Relaxed surfaces of ThTb6Se8 (Fm-3m)

Miller indices refer to the conventional cell with roughly a = 11.5 Å. A slab's termination, or an adsorbate's site, needn't be the most stable one. Unless it was free, the lattice is the bulk crystal's, which may come from another functional.

A (100) slab (16 Se, 12 Tb and 2 Th atoms), relaxed in r2SCAN with the first 15 atoms held:
30
Lattice="8.1445 0 0 0 8.1445 0 0 0 24.3662" pbc="T T F"
Th 0 0 10.797
Tb 4.072 0 10.797
Se 2.112 2.112 10.797
Se 6.032 2.112 10.797
Tb 0 4.072 10.797
Se 2.112 6.032 10.797
Se 6.032 6.032 10.797
Se 4.072 4.072 13.569
Se 4.072 0 13.677
Tb 2.036 2.036 13.677
Tb 6.108 2.036 13.677
Se 0 4.072 13.677
Tb 2.036 6.108 13.677
Tb 6.108 6.108 13.677
Se 0 0 13.784
Se 4.072 4.072 7.522
Se 0 0 7.58
Se 4.072 0 7.771
Se 0 4.072 7.771
Tb 2.006 2.006 8.098
Tb 6.139 2.006 8.098
Tb 2.006 6.139 8.098
Tb 6.139 6.139 8.098
Tb 4.072 0 16.392
Tb 0 4.072 16.392
Th 4.072 4.072 16.41
Se 2.016 2.016 16.665
Se 6.129 2.016 16.665
Se 2.016 6.129 16.665
Se 6.129 6.129 16.665

A (100) slab (16 Se, 12 Tb and 2 Th atoms), relaxed in r2SCAN with the first 15 atoms held:
30
Lattice="8.1445 0 0 0 8.1445 0 0 0 24.3662" pbc="T T F"
Se 2.016 2.016 6.451
Se 6.129 2.016 6.451
Se 2.016 6.129 6.451
Se 6.129 6.129 6.451
Tb 4.072 0 6.724
Tb 0 4.072 6.724
Th 4.072 4.072 6.707
Se 0 0 9.332
Se 4.072 0 9.44
Tb 2.036 2.036 9.44
Tb 6.108 2.036 9.44
Se 0 4.072 9.44
Tb 2.036 6.108 9.44
Tb 6.108 6.108 9.44
Se 4.072 4.072 9.547
Tb 4.072 0 12.321
Se 2.143 2.143 12.25
Se 6.001 2.143 12.25
Tb 0 4.072 12.321
Se 2.143 6.001 12.25
Se 6.001 6.001 12.25
Th 0 0 12.451
Tb 1.995 1.995 14.966
Tb 6.149 1.995 14.966
Tb 1.995 6.149 14.966
Tb 6.149 6.149 14.966
Se 4.072 0 15.332
Se 0 4.072 15.332
Se 4.072 4.072 15.53
Se 0 0 15.615

A (100) slab with H added as an adsorbate (1 H, 16 Se, 12 Tb and 2 Th atoms), relaxed in r2SCAN with the first 15 atoms held:
31
Lattice="8.1445 0 0 0 8.1445 0 0 0 24.3662" pbc="T T F"
Se 0 0 6.33
Se 4.072 4.072 6.272
Se 4.072 0 6.521
Se 0 4.072 6.521
Tb 2.006 2.006 6.848
Tb 6.139 2.006 6.848
Tb 2.006 6.139 6.848
Tb 6.139 6.139 6.848
Th 0 0 9.547
Tb 4.072 0 9.547
Se 2.112 2.112 9.547
Se 6.032 2.112 9.547
Tb 0 4.072 9.547
Se 2.112 6.032 9.547
Se 6.032 6.032 9.547
Se 4.072 0 12.394
Tb 2.009 2.009 12.378
Tb 6.135 2.009 12.378
Se 0 4.072 12.394
Tb 2.009 6.135 12.378
Tb 6.135 6.135 12.378
Se 4.072 4.072 12.482
Se 0 0 12.565
Tb 4.072 0 15.125
Tb 0 4.072 15.125
Se 2.007 2.007 15.319
Se 6.138 2.007 15.319
Se 2.007 6.138 15.319
Se 6.138 6.138 15.319
Th 4.072 4.072 15.583
H 4.072 4.072 17.694

A (100) slab with H added as an adsorbate (1 H, 16 Se, 12 Tb and 2 Th atoms), relaxed in r2SCAN with the first 15 atoms held:
31
Lattice="8.1445 0 0 0 8.1445 0 0 0 24.3662" pbc="T T F"
Se 0 0 6.33
Se 4.072 4.072 6.272
Se 4.072 0 6.521
Se 0 4.072 6.521
Tb 2.006 2.006 6.848
Tb 6.139 2.006 6.848
Tb 2.006 6.139 6.848
Tb 6.139 6.139 6.848
Th 0 0 9.547
Tb 4.072 0 9.547
Se 2.112 2.112 9.547
Se 6.032 2.112 9.547
Tb 0 4.072 9.547
Se 2.112 6.032 9.547
Se 6.032 6.032 9.547
Tb 1.987 1.975 12.346
Tb 1.988 6.169 12.345
Se 4.1 0 12.363
Tb 6.153 2.025 12.384
Tb 6.152 6.119 12.385
Se 0.018 4.073 12.493
Se 8.115 -0.001 12.561
Se 4.047 4.071 12.552
Tb 4.164 0.002 15.071
Se 2.01 1.815 15.195
Se 2.012 6.33 15.196
Tb 0.209 4.073 15.342
Se 6.082 2.121 15.395
Se 6.079 6.025 15.396
Th 3.841 4.071 15.462
H 1.943 4.071 16.755

A (100) slab (16 Se, 12 Tb and 2 Th atoms), relaxed in r2SCAN with the first 15 atoms held:
30
Lattice="8.1445 0 0 0 8.1445 0 0 0 24.3662" pbc="T T F"
Se 0 0 6.33
Se 4.072 4.072 6.272
Se 4.072 0 6.521
Se 0 4.072 6.521
Tb 2.006 2.006 6.848
Tb 6.139 2.006 6.848
Tb 2.006 6.139 6.848
Tb 6.139 6.139 6.848
Th 0 0 9.547
Tb 4.072 0 9.547
Se 2.112 2.112 9.547
Se 6.032 2.112 9.547
Tb 0 4.072 9.547
Se 2.112 6.032 9.547
Se 6.032 6.032 9.547
Se 4.072 4.072 12.135
Se 4.072 0 12.365
Tb 2.053 2.053 12.44
Tb 6.091 2.053 12.44
Se 0 4.072 12.365
Tb 2.053 6.091 12.44
Tb 6.091 6.091 12.44
Se 0 0 12.532
Th 4.072 4.072 15.024
Tb 4.072 0 15.095
Tb 0 4.072 15.095
Se 2.02 2.02 15.407
Se 6.124 2.02 15.407
Se 2.02 6.124 15.407
Se 6.124 6.124 15.407
